Relaxed crystal structures

RbNaZnTe2 (C2/c), relaxed in r2SCAN+rVV10:
{"group": "C2/c", "cell": {"a": 9.361, "b": 12.425, "c": 7.302, "beta": 125.36}, "sites": [["Rb", "4e", 0, 0.126, 0.25], ["Na", "4e", 0, 0.7616, 0.25], ["Zn", "4e", 0, 0.4986, 0.25], ["Te", "8f", 0.1885, 0.3914, 0.1445]]}

Rb2ZnTe2 (Pmmn), relaxed in r2SCAN+rVV10:
{"group": "Pmmn", "origin": 2, "cell": {"a": 4.497, "b": 9.691, "c": 8.846}, "sites": [["Rb", "4e", 0.25, 0.0224, 0.7207], ["Zn", "2a", 0.25, 0.25, 0.1106], ["Te", "2a", 0.25, 0.25, 0.3942], ["Te", "2b", 0.25, 0.75, 0.0494]]}

Rb2ZnTe3 (C2/m), relaxed in r2SCAN+rVV10:
{"group": "C2/m", "cell": {"a": 7.958, "b": 14.553, "c": 8.268, "beta": 107.4}, "sites": [["Rb", "4g", 0, 0.373, 0], ["Rb", "4h", 0, 0.2814, 0.5], ["Zn", "4i", 0.0188, 0, 0.3155], ["Te", "4i", 0.2794, 0, 0.6104], ["Te", "8j", 0.111, 0.1442, 0.1655]]}

RbNaZnTe2 (C2/m), relaxed in r2SCAN+rVV10:
{"group": "C2/m", "cell": {"a": 17.828, "b": 5.195, "c": 7.958, "beta": 97.63}, "sites": [["Rb", "4i", 0.6083, 0, 0.4618], ["Na", "4i", 0.7824, 0, 0.1438], ["Zn", "4i", 0.0787, 0, 0.0831], ["Te", "4i", 0.2102, 0, 0.2497], ["Te", "4i", 0.9598, 0, 0.2423]]}

RbNaZnTe2 (C2/m), relaxed in r2SCAN:
{"group": "C2/m", "cell": {"a": 17.938, "b": 5.264, "c": 8.066, "beta": 97.51}, "sites": [["Rb", "4i", 0.6095, 0, 0.4625], ["Na", "4i", 0.7819, 0, 0.1427], ["Zn", "4i", 0.0784, 0, 0.0824], ["Te", "4i", 0.2096, 0, 0.2454], ["Te", "4i", 0.9598, 0, 0.2394]]}

Na2ZnTe2 (C2/m), relaxed in r2SCAN+rVV10:
{"group": "C2/m", "cell": {"a": 16.677, "b": 5.785, "c": 10.917, "beta": 137.68}, "sites": [["Na", "4i", 0.6065, 0, 0.4103], ["Na", "4i", 0.8387, 0, 0.1717], ["Zn", "4i", 0.1206, 0, 0.0834], ["Te", "4i", 0.3322, 0, 0.2479], ["Te", "4i", 0.0757, 0, 0.2676]]}

RbNaZnTe2 (Cmc21), relaxed in r2SCAN+rVV10:
{"group": "Cmc2_1", "cell": {"a": 5.23, "b": 18.171, "c": 7.77}, "sites": [["Rb", "4a", 0, 0.5907, 0.685], ["Na", "4a", 0, 0.2187, 0.03], ["Zn", "4a", 0, 0.0712, 0.3275], ["Te", "4a", 0, 0.201, 0.4394], ["Te", "4a", 0, 0.0498, -0.0006]]}

Rb2Zn3Te4 (C222), relaxed in r2SCAN+rVV10:
{"group": "C222", "cell": {"a": 14.914, "b": 6.184, "c": 6.182}, "sites": [["Rb", "4k", 0.25, 0.25, 0.7541], ["Zn", "2a", 0, 0, 0], ["Zn", "2b", 0, 0.5, 0], ["Zn", "2d", 0, 0, 0.5], ["Te", "8l", 0.1042, 0.2489, 0.2494]]}

RbNaZnTe2 (Cccm), relaxed in r2SCAN+rVV10:
{"group": "Cccm", "cell": {"a": 14.967, "b": 6.728, "c": 6.566}, "sites": [["Rb", "4f", 0.25, 0.75, 0], ["Na", "4b", 0, 0.5, 0.25], ["Zn", "4a", 0, 0, 0.25], ["Te", "8l", 0.1087, 0.2087, 0]]}
